Relaxed point defects in SnTe (Pnma)

Each is one defect in a periodic cell, named by the atoms that it adds and removes. Nearby atoms may have rearranged, and its site needn't be the most stable one. Unless it was free, the lattice is the bulk crystal's, which may come from another functional.

One interstitial Pb atom (PbSn24Te24, charge +2), loosely relaxed in r2SCAN+rVV10:
49
Lattice="0 0 9.4955 12.2558 0 0 0 13.2858 0" pbc="T T T"
Te 4.443 5.364 0.085
Te 4.448 9.848 0.05
Sn 1.54 5.426 0.498
Sn 1.538 9.874 0.467
Sn 2.035 0.855 0.828
Sn 7.548 5.577 1.871
Sn 7.541 9.982 1.851
Sn 7.661 1.143 1.997
Te 10.529 5.634 2.185
Te 10.546 10.021 2.181
Te 10.535 1.155 2.533
Te 1.691 7.627 2.476
Te 1.78 3.157 2.572
Te 1.852 11.925 2.635
Sn 4.713 3.275 2.848
Sn 4.6 7.681 2.774
Sn 4.804 11.98 2.941
Sn 10.65 7.791 4.233
Sn 10.723 3.458 4.42
Sn 10.762 12.158 4.48
Te 7.781 3.482 4.577
Te 7.759 7.872 4.555
Te 7.809 12.15 4.613
Te 4.501 0.97 4.848
Te 4.388 5.45 4.813
Te 4.412 9.765 4.904
Sn 1.537 1.01 5.223
Sn 1.456 5.49 5.246
Sn 1.475 9.851 5.357
Te 10.507 1.207 6.43
Sn 7.522 1.14 6.509
Sn 7.437 5.644 6.564
Sn 7.534 9.957 6.668
Te 10.453 5.833 6.782
Te 10.522 10.022 7.015
Te 1.677 3.207 7.217
Te 1.722 7.585 7.335
Te 1.713 12.081 7.304
Sn 4.587 3.277 7.461
Sn 4.631 12.049 7.465
Sn 4.656 7.633 7.601
Sn 10.578 4.096 9.081
Sn 10.749 7.82 9.114
Pb 11.635 1.301 9.194
Te 7.815 7.816 9.347
Sn 10.627 11.744 9.292
Te 7.818 3.371 9.372
Te 7.825 12.287 9.386
Te 4.691 0.994 9.476

One interstitial Pb atom (PbSn24Te24, charge +4), loosely relaxed in r2SCAN+rVV10:
49
Lattice="0 0 9.4955 12.2558 0 0 0 13.2858 0" pbc="T T T"
Te 7.868 7.848 0.016
Te 4.413 5.419 0.114
Te 4.406 9.886 0.117
Te 7.752 12.227 0.09
Sn 1.499 5.57 0.42
Sn 1.489 9.94 0.432
Sn 1.914 1.025 0.926
Sn 7.562 5.587 1.922
Sn 7.658 1.205 2.022
Te 10.516 5.669 2.139
Sn 7.548 9.89 2.148
Te 10.598 1.203 2.239
Te 10.53 10.07 2.429
Te 1.671 7.715 2.457
Te 1.81 3.317 2.562
Te 1.801 12.024 2.608
Sn 4.586 7.732 2.807
Sn 4.816 3.38 2.866
Sn 4.766 12.026 2.881
Sn 11.196 3.468 3.997
Sn 10.663 7.657 4.33
Sn 10.786 12.391 4.399
Te 7.828 12.278 4.626
Te 7.759 7.803 4.656
Te 4.47 1.036 4.782
Te 4.435 5.497 4.842
Te 8.033 3.368 4.916
Te 4.33 9.857 4.866
Sn 1.575 1.085 5.098
Sn 1.486 5.577 5.253
Sn 1.39 9.811 5.257
Te 9.941 1.818 6.524
Sn 7.528 10 6.603
Sn 7.071 0.956 6.693
Sn 7.559 5.609 6.854
Te 10.521 5.767 6.977
Te 10.477 10.042 7.05
Te 1.768 12.09 7.149
Te 1.603 3.247 7.161
Te 1.784 7.662 7.311
Sn 4.496 3.347 7.476
Sn 4.682 12.04 7.569
Sn 4.751 7.691 7.652
Pb 12.032 0.668 8.526
Sn 10.595 3.614 8.97
Sn 10.812 7.801 9.061
Te 7.74 3.465 9.383
Sn 10.502 11.6 9.447
Te 4.536 1.056 9.464

One interstitial Pb atom (PbSn24Te24), loosely relaxed in r2SCAN+rVV10:
49
Lattice="0 0 9.4955 12.2558 0 0 0 13.2858 0" pbc="T T T"
Te 4.432 5.461 0.096
Te 4.403 10.079 0.12
Sn 1.509 5.568 0.405
Sn 1.475 10.021 0.368
Sn 1.092 1.079 0.689
Pb 6.483 2.064 1.732
Sn 7.642 5.631 1.971
Sn 7.623 9.79 2.131
Sn 7.843 12.782 2.09
Te 10.549 5.583 2.159
Te 10.446 1.054 2.299
Te 10.53 10.073 2.255
Te 1.728 7.763 2.365
Te 1.459 3.319 2.558
Te 1.636 12.104 2.554
Sn 4.552 12.174 2.69
Sn 4.652 7.858 2.768
Sn 4.292 3.639 3.08
Sn 10.643 3.324 4.226
Sn 10.905 7.755 4.157
Sn 10.807 12.149 4.429
Te 7.965 7.795 4.534
Te 7.74 3.465 4.552
Te 4.413 1.125 4.772
Te 4.45 10.014 4.767
Te 4.387 5.847 5.013
Te 7.887 12.246 5.002
Sn 1.498 1.15 5.105
Sn 1.395 5.67 5.284
Sn 1.512 9.946 5.267
Sn 7.628 5.597 6.657
Sn 7.629 1.306 6.82
Sn 7.633 9.821 6.802
Te 10.58 1.268 6.881
Te 10.605 5.595 6.947
Te 10.601 9.881 6.925
Te 1.742 3.34 7.113
Te 1.653 12.178 7.19
Te 1.738 7.745 7.387
Sn 4.646 3.36 7.486
Sn 4.601 12.224 7.488
Sn 4.695 7.756 7.652
Te 7.778 12.234 8.755
Sn 10.73 12.169 8.791
Sn 11.004 3.342 8.941
Sn 10.799 7.705 9.057
Te 8.057 3.575 9.197
Te 7.863 7.839 9.393
Te 4.168 1.12 9.451

One interstitial Pb atom (PbSn24Te24, charge +1, atomic moments summing to 0.6 μB), loosely relaxed in r2SCAN+rVV10:
49
Lattice="0 0 9.4955 12.2558 0 0 0 13.2858 0" pbc="T T T"
Te 4.646 1.132 0.027
Te 7.835 7.921 0.01
Te 7.806 12.187 0.021
Te 4.358 9.932 0.128
Sn 1.482 5.614 0.433
Sn 1.457 9.991 0.487
Sn 1.841 1.362 0.561
Sn 7.633 1.18 1.941
Sn 7.48 5.605 1.911
Te 10.554 1.244 2.171
Te 10.435 5.629 2.191
Sn 7.564 9.983 2.19
Te 1.763 12.245 2.443
Te 1.781 3.46 2.542
Te 1.653 7.758 2.488
Te 10.508 10.068 2.702
Sn 4.68 12.237 2.726
Sn 4.588 7.772 2.799
Sn 4.75 3.412 2.92
Sn 10.783 3.389 4.214
Sn 10.711 7.642 4.499
Sn 10.745 12.414 4.499
Te 7.769 7.721 4.643
Te 7.81 12.392 4.633
Te 7.83 3.45 4.682
Te 4.464 9.998 4.736
Te 4.408 1.113 4.792
Te 4.369 5.581 4.898
Sn 1.528 9.987 5.145
Sn 1.504 1.173 5.166
Sn 1.434 5.579 5.279
Te 10.623 10.067 6.446
Sn 7.634 10.013 6.497
Sn 7.507 1.207 6.702
Sn 7.582 5.543 6.766
Te 10.438 1.458 6.893
Te 10.516 5.637 7.081
Te 1.874 12.189 7.122
Te 1.727 7.817 7.223
Te 1.707 3.299 7.265
Sn 4.62 3.419 7.464
Sn 4.654 7.808 7.522
Sn 4.866 12.134 7.67
Pb 11.774 13.048 8.954
Sn 10.679 3.446 9.191
Sn 10.767 7.532 9.267
Sn 10.264 10.521 9.283
Te 7.773 3.437 9.378
Te 4.381 5.573 9.486

One interstitial Pb atom (PbSn24Te24, charge +3, atomic moments summing to 0.7 μB), loosely relaxed in r2SCAN+rVV10:
49
Lattice="0 0 9.4955 12.2558 0 0 0 13.2858 0" pbc="T T T"
Te 4.628 1.054 0.024
Te 7.759 12.255 0.025
Te 4.398 5.441 0.09
Te 4.407 9.9 0.105
Sn 1.505 9.951 0.401
Sn 1.491 5.539 0.469
Sn 2.022 1.125 1.044
Sn 7.54 5.625 1.855
Sn 7.693 1.199 2.019
Te 10.497 5.668 2.113
Sn 7.528 9.936 2.055
Te 10.618 1.185 2.264
Te 1.681 7.73 2.445
Te 10.502 10.043 2.409
Te 1.77 12.02 2.617
Te 1.796 3.391 2.694
Sn 4.606 7.727 2.824
Sn 4.725 12.035 2.875
Sn 4.878 3.409 3
Sn 10.864 3.446 4.123
Sn 10.679 7.642 4.298
Sn 10.756 12.351 4.418
Te 7.798 3.496 4.616
Te 7.773 7.82 4.647
Te 7.819 12.266 4.639
Te 4.472 1.026 4.81
Te 4.367 5.561 4.923
Te 4.354 9.85 4.871
Sn 1.574 1.109 5.109
Sn 1.419 5.55 5.281
Sn 1.416 9.83 5.261
Sn 7.29 1.177 6.561
Te 10.225 1.574 6.621
Sn 7.562 9.986 6.643
Sn 7.499 5.579 6.696
Te 10.462 5.699 6.951
Te 10.523 10.009 7.005
Te 1.623 3.229 7.208
Te 1.833 12.09 7.159
Te 1.698 7.673 7.345
Sn 4.531 3.348 7.514
Sn 4.662 7.684 7.622
Sn 4.783 12.097 7.576
Pb 12.131 0.563 8.644
Sn 10.604 3.551 8.957
Sn 10.742 7.731 9.036
Te 7.755 3.417 9.396
Te 7.808 7.902 9.408
Sn 10.487 11.548 9.416
